Relaxed structures: Fm-3m Al(110) on R-3m TlBiTe2(10-14)

11 cells of Al(110) on 3 of TlBiTe2(10-14), with [3-3-2] along [20-2-1]; the film is strained by +3.0% and +0.7% in the plane and −1.2% along its normal. The learned potential PET-MAD placed the film on the substrate, for up to three pairs of terminations. DFT then relaxed up to 6 Å on each side of the interface, with the rest of the substrate held and the rest of the film rigid, and the same atoms of each slab alone.

The interface (Al99Bi21Te42Tl21), relaxed in r2SCAN+rVV10:
183
Lattice="0 9.3948 0 -13.5945 0 0 0 0 48" pbc="T T F"
Tl -9.066 5.733 7.341
Tl -4.535 5.733 7.341
Tl -0.003 5.733 7.341
Te -11.334 8.278 7.358
Te -6.803 8.278 7.358
Te -2.271 8.278 7.358
Te -11.333 3.242 7.563
Te -6.802 3.242 7.563
Te -2.27 3.242 7.563
Bi -9.069 0.942 7.669
Bi -4.537 0.942 7.669
Bi -0.006 0.942 7.669
Te -9.066 1.076 10.619
Te -4.535 1.076 10.619
Te -0.003 1.076 10.619
Bi -11.333 3.339 10.609
Bi -6.801 3.339 10.609
Bi -2.27 3.339 10.609
Tl -11.33 7.952 10.648
Tl -6.798 7.952 10.648
Tl -2.267 7.952 10.648
Te -9.066 5.478 10.758
Te -4.534 5.478 10.758
Te -0.003 5.478 10.758
Te -11.329 3.151 13.855
Te -6.797 3.151 13.855
Te -2.266 3.151 13.855
Tl -9.063 0.652 13.956
Tl -4.532 0.652 13.956
Tl 0 0.652 13.956
Bi -9.063 5.349 13.956
Bi -4.532 5.349 13.956
Bi 0 5.349 13.956
Te -11.329 7.547 14.057
Te -6.797 7.547 14.057
Te -2.266 7.547 14.057
Te -9.063 5.337 17.115
Te -4.532 5.337 17.115
Te 0 5.337 17.115
Tl -11.329 2.838 17.216
Tl -6.797 2.838 17.216
Tl -2.266 2.838 17.216
Bi -11.329 7.535 17.216
Bi -6.797 7.535 17.216
Bi -2.266 7.535 17.216
Te -9.063 0.338 17.317
Te -4.532 0.338 17.317
Te 0 0.338 17.317
Te -11.329 7.523 20.374
Te -6.797 7.523 20.374
Te -2.266 7.523 20.374
Bi -9.063 0.326 20.475
Bi -4.532 0.326 20.475
Bi 0 0.326 20.475
Tl -9.063 5.023 20.475
Tl -4.532 5.023 20.475
Tl 0 5.023 20.475
Te -11.329 2.524 20.576
Te -6.797 2.524 20.576
Te -2.266 2.524 20.576
Bi -11.332 2.559 23.649
Te -9.045 0.357 23.676
Te -4.514 0.352 23.68
Te -0.01 0.366 23.694
Bi -6.771 2.569 23.669
Bi -2.288 2.586 23.659
Te -13.585 4.73 23.67
Te -9.062 4.728 23.717
Te -4.529 4.758 23.654
Tl -6.801 7.244 23.671
Tl -2.23 7.229 23.669
Tl -11.313 7.236 23.786
Te -6.593 2.514 26.822
Tl -8.983 0.097 27.024
Te -11.258 2.487 26.961
Te -2.304 2.672 26.97
Bi -8.837 4.504 27.043
Bi -13.469 4.687 26.988
Bi -4.529 4.885 26.952
Tl -0.134 0.127 27.14
Te -2.081 6.868 27.075
Te -6.795 7.015 27.066
Tl -4.346 9.388 27.115
Te -11.188 6.95 27.373
Al -12.225 1.771 29.62
Al -6.256 7.728 29.64
Al -7.387 0.925 29.669
Al -3.525 2.598 29.655
Al -1.335 6.873 29.697
Al -11.16 8.573 29.714
Al -2.454 0.046 29.759
Al -8.621 3.488 29.761
Al -13.571 4.312 29.804
Al -4.877 5.112 29.787
Al -9.937 6.018 29.775
Al -4.929 0.478 30.949
Al -9.848 1.312 30.995
Al -1.157 2.145 31.028
Al -6.113 3.004 31.008
Al -11.095 3.886 31.047
Al -7.384 5.595 31.043
Al -3.748 7.321 31.004
Al -8.676 8.153 30.972
Al -0.003 8.996 30.959
Al -2.434 4.725 31.062
Al -12.394 6.466 31.081
Al -2.469 0.043 32.486
Al -7.405 0.885 32.451
Al -12.326 1.707 32.461
Al -3.684 2.579 32.481
Al -8.628 3.462 32.489
Al -13.572 4.295 32.515
Al -4.919 5.143 32.501
Al -9.865 6.021 32.523
Al -1.237 6.886 32.505
Al -6.172 7.751 32.47
Al -11.105 8.583 32.498
Al -6.164 3.017 33.846
Al -4.928 0.463 33.855
Al -9.867 1.318 33.864
Al -1.222 2.162 33.859
Al -11.106 3.867 33.858
Al -2.456 4.727 33.868
Al -7.388 5.586 33.861
Al -12.336 6.445 33.873
Al -3.698 7.3 33.857
Al -8.627 8.156 33.852
Al -13.572 9.002 33.864
Al -2.457 0.033 35.266
Al -7.4 0.887 35.266
Al -12.344 1.741 35.266
Al -3.693 2.595 35.266
Al -8.636 3.45 35.266
Al -13.58 4.303 35.266
Al -4.929 5.158 35.266
Al -9.872 6.012 35.266
Al -1.221 6.866 35.266
Al -6.165 7.72 35.266
Al -11.108 8.574 35.266
Al -4.932 0.459 36.687
Al -9.875 1.313 36.687
Al -1.224 2.167 36.687
Al -6.167 3.021 36.687
Al -11.111 3.875 36.687
Al -2.46 4.729 36.687
Al -7.403 5.583 36.687
Al -12.347 6.437 36.687
Al -3.696 7.291 36.687
Al -8.639 8.146 36.687
Al -13.582 8.999 36.687
Al -2.459 0.032 38.029
Al -7.403 0.886 38.029
Al -12.346 1.74 38.029
Al -3.695 2.594 38.029
Al -8.639 3.448 38.029
Al -13.582 4.302 38.029
Al -4.931 5.156 38.029
Al -9.874 6.01 38.029
Al -1.223 6.864 38.029
Al -6.167 7.718 38.029
Al -11.11 8.572 38.029
Al -4.93 0.457 39.499
Al -9.873 1.31 39.499
Al -1.222 2.165 39.499
Al -6.165 3.019 39.499
Al -11.109 3.873 39.499
Al -2.458 4.727 39.499
Al -7.401 5.581 39.499
Al -12.345 6.435 39.499
Al -3.694 7.289 39.499
Al -8.637 8.143 39.499
Al -13.581 8.997 39.499
Al -2.455 0.028 40.767
Al -7.399 0.882 40.767
Al -12.342 1.736 40.767
Al -3.691 2.59 40.767
Al -8.635 3.444 40.767
Al -13.578 4.298 40.767
Al -4.927 5.152 40.767
Al -9.871 6.006 40.767
Al -1.22 6.86 40.767
Al -6.163 7.714 40.767
Al -11.107 8.569 40.767

The strained slab of Fm-3m Al(110) alone (Al99), relaxed in r2SCAN+rVV10:
99
Lattice="0 9.3948 0 -13.5945 0 0 0 0 24" pbc="T T F"
Al -2.42 0.03 6.419
Al -7.364 0.884 6.419
Al -12.307 1.738 6.419
Al -3.656 2.592 6.419
Al -8.6 3.446 6.419
Al -13.543 4.301 6.419
Al -4.892 5.155 6.419
Al -9.835 6.009 6.419
Al -1.184 6.863 6.419
Al -6.128 7.717 6.419
Al -11.071 8.571 6.419
Al -4.892 0.457 7.734
Al -9.835 1.311 7.734
Al -1.184 2.165 7.734
Al -6.128 3.019 7.734
Al -11.071 3.873 7.734
Al -2.42 4.728 7.734
Al -7.364 5.582 7.734
Al -12.307 6.436 7.734
Al -3.656 7.29 7.734
Al -8.6 8.144 7.734
Al -13.543 8.998 7.734
Al -2.42 0.03 9.188
Al -7.364 0.884 9.188
Al -12.307 1.738 9.188
Al -3.656 2.593 9.188
Al -8.6 3.447 9.188
Al -13.543 4.301 9.188
Al -4.892 5.155 9.188
Al -9.836 6.009 9.188
Al -1.184 6.863 9.188
Al -6.128 7.717 9.188
Al -11.071 8.571 9.188
Al -4.892 0.458 10.576
Al -9.835 1.312 10.576
Al -1.184 2.166 10.576
Al -6.128 3.02 10.576
Al -11.071 3.874 10.576
Al -2.42 4.728 10.576
Al -7.364 5.582 10.576
Al -12.307 6.436 10.576
Al -3.656 7.29 10.576
Al -8.6 8.144 10.576
Al -13.543 8.998 10.576
Al -2.42 0.031 11.993
Al -7.364 0.885 11.993
Al -12.307 1.739 11.993
Al -3.656 2.593 11.993
Al -8.6 3.447 11.993
Al -13.543 4.301 11.993
Al -4.892 5.155 11.993
Al -9.836 6.01 11.993
Al -1.185 6.864 11.993
Al -6.128 7.718 11.993
Al -11.072 8.572 11.993
Al -4.895 0.457 13.414
Al -9.838 1.311 13.414
Al -1.187 2.165 13.414
Al -6.131 3.019 13.414
Al -11.074 3.873 13.414
Al -2.423 4.727 13.414
Al -7.367 5.581 13.414
Al -12.31 6.435 13.414
Al -3.659 7.289 13.414
Al -8.603 8.143 13.414
Al -13.546 8.997 13.414
Al -2.423 0.029 14.756
Al -7.366 0.883 14.756
Al -12.31 1.738 14.756
Al -3.659 2.592 14.756
Al -8.602 3.446 14.756
Al -13.546 4.3 14.756
Al -4.894 5.154 14.756
Al -9.838 6.008 14.756
Al -1.187 6.862 14.756
Al -6.13 7.716 14.756
Al -11.074 8.57 14.756
Al -4.893 0.454 16.226
Al -9.837 1.308 16.226
Al -1.185 2.163 16.226
Al -6.129 3.017 16.226
Al -11.072 3.871 16.226
Al -2.421 4.725 16.226
Al -7.365 5.579 16.226
Al -12.308 6.433 16.226
Al -3.657 7.287 16.226
Al -8.601 8.141 16.226
Al -13.544 8.995 16.226
Al -2.419 0.026 17.494
Al -7.362 0.88 17.494
Al -12.306 1.734 17.494
Al -3.655 2.588 17.494
Al -8.598 3.442 17.494
Al -13.542 4.296 17.494
Al -4.891 5.15 17.494
Al -9.834 6.004 17.494
Al -1.183 6.858 17.494
Al -6.127 7.712 17.494
Al -11.07 8.566 17.494
